Relaxed crystal structures

CaZr(BO3)2 (R-3), relaxed in PBE0:
{"group": "R-3", "cell": {"a": 4.929, "c": 16.215}, "sites": [["Ca", "3a", 0, 0, 0], ["Zr", "3b", 0, 0, 0.5], ["B", "6c", 0, 0, 0.243], ["O", "18f", 0.0341, 0.2941, 0.2435]]}

Ca7Zr8Sb(BO3)16 (P-1), relaxed in PBE0:
{"group": "P-1", "cell": {"a": 9.869, "b": 9.878, "c": 12.192, "alpha": 89.62, "beta": 66.75, "gamma": 60.21}, "sites": [["Ca", "1a", 0, 0, 0], ["Ca", "1b", 0, 0, 0.5], ["Ca", "1c", 0, 0.5, 0], ["Ca", "1d", 0.5, 0, 0], ["Ca", "1e", 0.5, 0.5, 0], ["Ca", "1f", 0.5, 0, 0.5], ["Ca", "1g", 0, 0.5, 0.5], ["Zr", "2i", 0.0065, 0.74, 0.2489], ["Zr", "2i", 0.0121, 0.2409, 0.2436], ["Zr", "2i", 0.4935, 0.7566, 0.7513], ["Zr", "2i", 0.497, 0.253, 0.751], ["Sb", "1h", 0.5, 0.5, 0.5], ["B", "2i", 0.227, 0.9002, 0.643], ["B", "2i", 0.2339, 0.3902, 0.6377], ["B", "2i", 0.2494, 0.8725, 0.1315], ["B", "2i", 0.2499, 0.3733, 0.1331], ["B", "2i", 0.2543, 0.6237, 0.8652], ["B", "2i", 0.2553, 0.124, 0.8623], ["B", "2i", 0.2636, 0.6163, 0.3644], ["B", "2i", 0.2654, 0.1154, 0.3627], ["O", "2i", 0.1049, 0.6427, 0.8686], ["O", "2i", 0.1057, 0.5366, 0.6375], ["O", "2i", 0.1079, 0.141, 0.8633], ["O", "2i", 0.1115, 0.0448, 0.6297], ["O", "2i", 0.1187, 0.5188, 0.1334], ["O", "2i", 0.1201, 0.1308, 0.3619], ["O", "2i", 0.1196, 0.6283, 0.3638], ["O", "2i", 0.1284, 0.0175, 0.1246], ["O", "2i", 0.1836, 0.7889, 0.66], ["O", "2i", 0.2184, 0.2603, 0.6366], ["O", "2i", 0.228, 0.7449, 0.135], ["O", "2i", 0.2373, 0.2416, 0.1296], ["O", "2i", 0.2717, 0.2541, 0.8633], ["O", "2i", 0.2731, 0.7525, 0.8662], ["O", "2i", 0.2786, 0.7467, 0.3659], ["O", "2i", 0.281, 0.2461, 0.3654], ["O", "2i", 0.3817, 0.8701, 0.6368], ["O", "2i", 0.3835, 0.3715, 0.6357], ["O", "2i", 0.384, 0.4764, 0.864], ["O", "2i", 0.3848, 0.9777, 0.8627], ["O", "2i", 0.3947, 0.3593, 0.1346], ["O", "2i", 0.3949, 0.469, 0.3645], ["O", "2i", 0.3953, 0.9684, 0.3624], ["O", "2i", 0.3971, 0.8532, 0.1323]]}

Ca7Zr8Ge(BO3)16 (R3), relaxed in PBE0:
{"group": "R3", "cell": {"a": 9.856, "c": 32.47}, "sites": [["Ca", "3a", 0, 0, 0], ["Ca", "9b", 0.0004, 0.4995, 0.0009], ["Ca", "9b", 0.1663, 0.3338, 0.8358], ["Zr", "3a", 0, 0, 0.2517], ["Zr", "3a", 0, 0, 0.7521], ["Zr", "9b", 0.0023, 0.5012, 0.2511], ["Zr", "9b", 0.0028, 0.5009, 0.7507], ["Ge", "3a", 0, 0, 0.4936], ["B", "3a", 0, 0, 0.1228], ["B", "3a", 0, 0, 0.38], ["B", "3a", 0, 0, 0.6232], ["B", "3a", 0, 0, 0.8803], ["B", "9b", 0.0012, 0.5007, 0.3801], ["B", "9b", 0.0007, 0.5005, 0.6231], ["B", "9b", 0.0022, 0.5011, 0.88], ["B", "9b", 0.0027, 0.4987, 0.123], ["O", "9b", 0.0158, 0.8691, 0.1228], ["O", "9b", 0.017, 0.3154, 0.4566], ["O", "9b", 0.0169, 0.8699, 0.6237], ["O", "9b", 0.0177, 0.3706, 0.6235], ["O", "9b", 0.0191, 0.8161, 0.9567], ["O", "9b", 0.0209, 0.8242, 0.4562], ["O", "9b", 0.036, 0.1857, 0.7137], ["O", "9b", 0.0361, 0.687, 0.2131], ["O", "9b", 0.0361, 0.6868, 0.7132], ["O", "9b", 0.0366, 0.1832, 0.2126], ["O", "9b", 0.1441, 0.4575, 0.2139], ["O", "9b", 0.1471, 0.0174, 0.8798], ["O", "9b", 0.1476, 0.0183, 0.3798], ["O", "9b", 0.1496, 0.4627, 0.7129], ["O", "9b", 0.1815, 0.7055, 0.4565], ["O", "9b", 0.1835, 0.7034, 0.9567]]}

Ca7PbZr8(BO3)16 (R-3), relaxed in PBE0:
{"group": "R-3", "cell": {"a": 9.892, "c": 32.608}, "sites": [["Ca", "3a", 0, 0, 0], ["Ca", "9d", 0.5, 0, 0.5], ["Ca", "9e", 0.5, 0, 0], ["Pb", "3b", 0, 0, 0.5], ["Zr", "6c", 0, 0, 0.2506], ["Zr", "18f", 0.002, 0.5003, 0.7491], ["B", "6c", 0, 0, 0.121], ["B", "6c", 0, 0, 0.3783], ["B", "18f", 0.0001, 0.4997, 0.622], ["B", "18f", 0.0037, 0.5022, 0.8797], ["O", "18f", 0.0173, 0.3706, 0.6224], ["O", "18f", 0.0167, 0.8702, 0.1212], ["O", "18f", 0.0183, 0.3714, 0.1214], ["O", "18f", 0.0183, 0.8711, 0.622], ["O", "18f", 0.0204, 0.809, 0.4523], ["O", "18f", 0.0204, 0.817, 0.9557], ["O", "18f", 0.0372, 0.1828, 0.2116], ["O", "18f", 0.037, 0.187, 0.7115]]}

Ca7MnZr8(BO3)16 (R-3), relaxed in r2SCAN:
{"group": "R-3", "cell": {"a": 9.845, "c": 32.08}, "sites": [["Ca", "3a", 0, 0, 0], ["Ca", "9d", 0.5, 0, 0.5], ["Ca", "9e", 0.5, 0, 0], ["Mn", "3b", 0, 0, 0.5], ["Zr", "6c", 0, 0, 0.2494], ["Zr", "18f", 0.002, 0.5003, 0.2492], ["B", "6c", 0, 0, 0.1222], ["B", "6c", 0, 0, 0.3785], ["B", "18f", 0.0001, 0.5004, 0.6214], ["B", "18f", 0.0035, 0.501, 0.1231], ["O", "18f", 0.0151, 0.3677, 0.1223], ["O", "18f", 0.0149, 0.8685, 0.6217], ["O", "18f", 0.0168, 0.3696, 0.6217], ["O", "18f", 0.0169, 0.8696, 0.1225], ["O", "18f", 0.0188, 0.8159, 0.9548], ["O", "18f", 0.0197, 0.8236, 0.4579], ["O", "18f", 0.0362, 0.1859, 0.7115], ["O", "18f", 0.0367, 0.1903, 0.2112]]}

Ca7Zr8Ge(BO3)16 (R3), relaxed in r2SCAN:
{"group": "R3", "cell": {"a": 9.874, "c": 32.282}, "sites": [["Ca", "3a", 0, 0, 0], ["Ca", "9b", 0.0005, 0.4994, 0.0009], ["Ca", "9b", 0.166, 0.3335, 0.8357], ["Zr", "3a", 0, 0, 0.2517], ["Zr", "3a", 0, 0, 0.752], ["Zr", "9b", 0.0024, 0.5015, 0.251], ["Zr", "9b", 0.003, 0.5011, 0.7507], ["Ge", "3a", 0, 0, 0.4937], ["B", "3a", 0, 0, 0.1231], ["B", "3a", 0, 0, 0.3796], ["B", "3a", 0, 0, 0.6235], ["B", "3a", 0, 0, 0.8799], ["B", "9b", 0.0013, 0.5008, 0.3797], ["B", "9b", 0.0008, 0.5005, 0.6233], ["B", "9b", 0.0024, 0.5012, 0.8796], ["B", "9b", 0.0028, 0.4988, 0.1233], ["O", "9b", 0.015, 0.8686, 0.1231], ["O", "9b", 0.0161, 0.8694, 0.6239], ["O", "9b", 0.0172, 0.3158, 0.4568], ["O", "9b", 0.0172, 0.3702, 0.6237], ["O", "9b", 0.0193, 0.8166, 0.9569], ["O", "9b", 0.0209, 0.8244, 0.4564], ["O", "9b", 0.0362, 0.1832, 0.2122], ["O", "9b", 0.0356, 0.1858, 0.7134], ["O", "9b", 0.0358, 0.6871, 0.2126], ["O", "9b", 0.0357, 0.687, 0.7128], ["O", "9b", 0.1442, 0.4575, 0.2136], ["O", "9b", 0.1469, 0.017, 0.8795], ["O", "9b", 0.1475, 0.0179, 0.3795], ["O", "9b", 0.1502, 0.463, 0.7125], ["O", "9b", 0.1809, 0.7052, 0.4567], ["O", "9b", 0.183, 0.7032, 0.957]]}

Ca7Zr8Sn(BO3)16 (R-3), relaxed in PBE0:
{"group": "R-3", "cell": {"a": 9.882, "c": 32.566}, "sites": [["Ca", "3a", 0, 0, 0], ["Ca", "9d", 0.5, 0, 0.5], ["Ca", "9e", 0.5, 0, 0], ["Zr", "6c", 0, 0, 0.2504], ["Zr", "18f", 0.0015, 0.5001, 0.7493], ["Sn", "3b", 0, 0, 0.5], ["B", "6c", 0, 0, 0.1211], ["B", "6c", 0, 0, 0.3784], ["B", "18f", 0, 0.4998, 0.6218], ["B", "18f", 0.0027, 0.5018, 0.8794], ["O", "18f", 0.0172, 0.3704, 0.6222], ["O", "18f", 0.0167, 0.8701, 0.1213], ["O", "18f", 0.0179, 0.3708, 0.1215], ["O", "18f", 0.018, 0.8708, 0.622], ["O", "18f", 0.0202, 0.8111, 0.453], ["O", "18f", 0.0202, 0.8168, 0.9556], ["O", "18f", 0.0372, 0.1838, 0.2115], ["O", "18f", 0.0369, 0.1868, 0.7115]]}

Ca7ZnZr8(BO3)16 (R-3), relaxed in PBE0:
{"group": "R-3", "cell": {"a": 9.813, "c": 32.168}, "sites": [["Ca", "3a", 0, 0, 0], ["Ca", "9d", 0.5, 0, 0.5], ["Ca", "9e", 0.5, 0, 0], ["Zn", "3b", 0, 0, 0.5], ["Zr", "6c", 0, 0, 0.2491], ["Zr", "18f", 0.0029, 0.5005, 0.2488], ["B", "6c", 0, 0, 0.122], ["B", "6c", 0, 0, 0.379], ["B", "18f", 0.0001, 0.5005, 0.6209], ["B", "18f", 0.0052, 0.5013, 0.1234], ["O", "18f", 0.0154, 0.3673, 0.1223], ["O", "18f", 0.0149, 0.8684, 0.6213], ["O", "18f", 0.0174, 0.3699, 0.6212], ["O", "18f", 0.0172, 0.8697, 0.1224], ["O", "18f", 0.0183, 0.8149, 0.9543], ["O", "18f", 0.0195, 0.8259, 0.4587], ["O", "18f", 0.0365, 0.1854, 0.7119], ["O", "18f", 0.0376, 0.1918, 0.2113]]}

Ca7MgZr8(BO3)16 (R-3), relaxed in PBE0:
{"group": "R-3", "cell": {"a": 9.813, "c": 32.19}, "sites": [["Ca", "3a", 0, 0, 0], ["Ca", "9d", 0.5, 0, 0.5], ["Ca", "9e", 0.5, 0, 0], ["Mg", "3b", 0, 0, 0.5], ["Zr", "6c", 0, 0, 0.2491], ["Zr", "18f", 0.0028, 0.5003, 0.2488], ["B", "6c", 0, 0, 0.122], ["B", "6c", 0, 0, 0.3789], ["B", "18f", 0.0001, 0.5006, 0.6209], ["B", "18f", 0.0052, 0.5017, 0.1232], ["O", "18f", 0.0154, 0.3675, 0.1222], ["O", "18f", 0.015, 0.8685, 0.6213], ["O", "18f", 0.0173, 0.3699, 0.6213], ["O", "18f", 0.0174, 0.8698, 0.1224], ["O", "18f", 0.0183, 0.815, 0.9543], ["O", "18f", 0.0196, 0.8263, 0.4586], ["O", "18f", 0.0364, 0.1855, 0.7119], ["O", "18f", 0.0374, 0.1917, 0.2114]]}

LiCa7Zr8(BO3)16 (P1), relaxed in PBE0:
{"group": "P1", "cell": {"a": 9.847, "b": 9.856, "c": 12.232, "alpha": 66.22, "beta": 66.4, "gamma": 60.14}, "sites": [["Li", "1a", 0.9769, -0.0201, 0.0703], ["Ca", "1a", -0.0005, 0.0007, 0.5001], ["Ca", "1a", 0.001, 0.494, 0.0032], ["Ca", "1a", 0.0057, 0.4986, 0.4976], ["Ca", "1a", 0.4903, 0.002, 0.0023], ["Ca", "1a", 0.4984, 0.0063, 0.4974], ["Ca", "1a", 0.5008, 0.5004, 0.0008], ["Ca", "1a", 0.5012, 0.4949, 0.4965], ["Zr", "1a", 0.2485, 0.7495, 0.2503], ["Zr", "1a", 0.2673, 0.7422, 0.741], ["Zr", "1a", 0.2505, 0.2503, 0.2477], ["Zr", "1a", 0.2475, 0.2465, 0.7532], ["Zr", "1a", 0.7496, 0.7518, 0.2493], ["Zr", "1a", 0.7479, 0.7493, 0.7469], ["Zr", "1a", 0.7512, 0.2484, 0.2497], ["Zr", "1a", 0.7503, 0.2549, 0.7505], ["B", "1a", 0.3793, 0.3772, 0.3636], ["B", "1a", 0.1199, 0.1182, 0.137], ["B", "1a", 0.3764, 0.3824, 0.863], ["B", "1a", 0.1203, 0.1199, 0.6377], ["B", "1a", 0.3786, 0.8788, 0.3641], ["B", "1a", 0.1181, 0.6238, 0.1356], ["B", "1a", 0.3809, 0.8772, 0.8635], ["B", "1a", 0.1233, 0.62, 0.6359], ["B", "1a", 0.8787, 0.3793, 0.364], ["B", "1a", 0.6231, 0.1216, 0.1355], ["B", "1a", 0.8787, 0.3803, 0.8643], ["B", "1a", 0.6213, 0.1225, 0.6372], ["B", "1a", 0.8781, 0.8767, 0.3671], ["B", "1a", 0.6205, 0.6218, 0.1364], ["B", "1a", 0.8621, 0.8861, 0.8671], ["B", "1a", 0.6276, 0.6216, 0.6296], ["O", "1a", 0.3613, 0.7482, 0.3653], ["O", "1a", 0.1321, 0.7536, 0.1389], ["O", "1a", 0.0254, 0.858, 0.3685], ["O", "1a", 0.4736, 0.6383, 0.1362], ["O", "1a", 0.2502, 0.5237, 0.3655], ["O", "1a", 0.2514, 0.973, 0.137], ["O", "1a", 0.3631, 0.7483, 0.8609], ["O", "1a", 0.141, 0.751, 0.6343], ["O", "1a", 0.0178, 0.8527, 0.8633], ["O", "1a", 0.4815, 0.6372, 0.6273], ["O", "1a", 0.2449, 0.5294, 0.8632], ["O", "1a", 0.2504, 0.9726, 0.6369], ["O", "1a", 0.3602, 0.2483, 0.3639], ["O", "1a", 0.1379, 0.2495, 0.1344], ["O", "1a", 0.0265, 0.3611, 0.364], ["O", "1a", 0.4763, 0.1385, 0.1333], ["O", "1a", 0.2483, 0.0257, 0.3646], ["O", "1a", 0.2497, 0.4772, 0.1333], ["O", "1a", 0.3595, 0.2513, 0.8661], ["O", "1a", 0.14, 0.2501, 0.6335], ["O", "1a", 0.0253, 0.3636, 0.865], ["O", "1a", 0.4755, 0.1388, 0.6354], ["O", "1a", 0.2575, 0.0249, 0.8618], ["O", "1a", 0.2525, 0.4742, 0.6342], ["O", "1a", 0.8599, 0.7473, 0.3673], ["O", "1a", 0.6376, 0.753, 0.1344], ["O", "1a", 0.5249, 0.8625, 0.365], ["O", "1a", 0.9726, 0.6378, 0.1347], ["O", "1a", 0.7488, 0.5257, 0.3651], ["O", "1a", 0.7536, 0.9756, 0.1382], ["O", "1a", 0.8614, 0.7476, 0.8703], ["O", "1a", 0.6388, 0.7539, 0.6315], ["O", "1a", 0.5298, 0.854, 0.8672], ["O", "1a", 0.9745, 0.639, 0.6368], ["O", "1a", 0.7491, 0.5286, 0.867], ["O", "1a", 0.7518, 0.9746, 0.6384], ["O", "1a", 0.8605, 0.249, 0.3657], ["O", "1a", 0.6361, 0.2539, 0.136], ["O", "1a", 0.5262, 0.3575, 0.3655], ["O", "1a", 0.9734, 0.1327, 0.1393], ["O", "1a", 0.7489, 0.024, 0.3681], ["O", "1a", 0.7506, 0.475, 0.1362], ["O", "1a", 0.8569, 0.2571, 0.86], ["O", "1a", 0.6396, 0.2528, 0.6347], ["O", "1a", 0.5226, 0.3696, 0.8613], ["O", "1a", 0.9736, 0.1349, 0.639], ["O", "1a", 0.739, 0.03, 0.8677], ["O", "1a", 0.7568, 0.4766, 0.631]]}

Ca7MgZr8(BO3)16 (R-3), no spin, relaxed in PBE0:
{"group": "R-3", "cell": {"a": 9.813, "c": 32.19}, "sites": [["Ca", "3a", 0, 0, 0], ["Ca", "9d", 0.5, 0, 0.5], ["Ca", "9e", 0.5, 0, 0], ["Mg", "3b", 0, 0, 0.5], ["Zr", "6c", 0, 0, 0.2491], ["Zr", "18f", 0.0028, 0.5003, 0.2488], ["B", "6c", 0, 0, 0.122], ["B", "6c", 0, 0, 0.3789], ["B", "18f", 0.0001, 0.5006, 0.6209], ["B", "18f", 0.0052, 0.5017, 0.1232], ["O", "18f", 0.0154, 0.3675, 0.1222], ["O", "18f", 0.015, 0.8685, 0.6213], ["O", "18f", 0.0173, 0.3699, 0.6213], ["O", "18f", 0.0174, 0.8698, 0.1224], ["O", "18f", 0.0183, 0.815, 0.9543], ["O", "18f", 0.0196, 0.8263, 0.4586], ["O", "18f", 0.0364, 0.1855, 0.7119], ["O", "18f", 0.0374, 0.1917, 0.2114]]}

Ca7BiZr8(BO3)16 (P-1), relaxed in PBE0:
{"group": "P-1", "cell": {"a": 9.879, "b": 9.884, "c": 12.23, "alpha": 89.69, "beta": 66.75, "gamma": 60.18}, "sites": [["Ca", "1a", 0, 0, 0], ["Ca", "1b", 0, 0, 0.5], ["Ca", "1c", 0, 0.5, 0], ["Ca", "1d", 0.5, 0, 0], ["Ca", "1e", 0.5, 0.5, 0], ["Ca", "1f", 0.5, 0, 0.5], ["Ca", "1g", 0, 0.5, 0.5], ["Bi", "1h", 0.5, 0.5, 0.5], ["Zr", "2i", 0.0061, 0.7416, 0.2485], ["Zr", "2i", 0.012, 0.2416, 0.243], ["Zr", "2i", 0.494, 0.7566, 0.7524], ["Zr", "2i", 0.4971, 0.2523, 0.752], ["B", "2i", 0.2278, 0.8985, 0.644], ["B", "2i", 0.2329, 0.3884, 0.6392], ["B", "2i", 0.2491, 0.3741, 0.1329], ["B", "2i", 0.2492, 0.8731, 0.1313], ["B", "2i", 0.2544, 0.6237, 0.8657], ["B", "2i", 0.2552, 0.1239, 0.8629], ["B", "2i", 0.2624, 0.6171, 0.3627], ["B", "2i", 0.2644, 0.1161, 0.3622], ["O", "2i", 0.1049, 0.6431, 0.8691], ["O", "2i", 0.1062, 0.5352, 0.638], ["O", "2i", 0.1084, 0.1401, 0.8635], ["O", "2i", 0.1117, 0.0425, 0.6307], ["O", "2i", 0.1168, 0.6312, 0.364], ["O", "2i", 0.1179, 0.5198, 0.1335], ["O", "2i", 0.119, 0.1316, 0.3615], ["O", "2i", 0.1279, 0.018, 0.1246], ["O", "2i", 0.1855, 0.7865, 0.6615], ["O", "2i", 0.2177, 0.2586, 0.6366], ["O", "2i", 0.2281, 0.7454, 0.1349], ["O", "2i", 0.2365, 0.2424, 0.1292], ["O", "2i", 0.2712, 0.254, 0.8639], ["O", "2i", 0.2736, 0.7521, 0.8669], ["O", "2i", 0.2788, 0.7467, 0.3647], ["O", "2i", 0.2803, 0.2466, 0.3644], ["O", "2i", 0.3814, 0.369, 0.6391], ["O", "2i", 0.3827, 0.8687, 0.6371], ["O", "2i", 0.3837, 0.4761, 0.8647], ["O", "2i", 0.3849, 0.978, 0.8636], ["O", "2i", 0.3932, 0.4688, 0.3611], ["O", "2i", 0.3941, 0.3596, 0.1341], ["O", "2i", 0.3942, 0.9693, 0.3623], ["O", "2i", 0.3969, 0.8541, 0.1318]]}
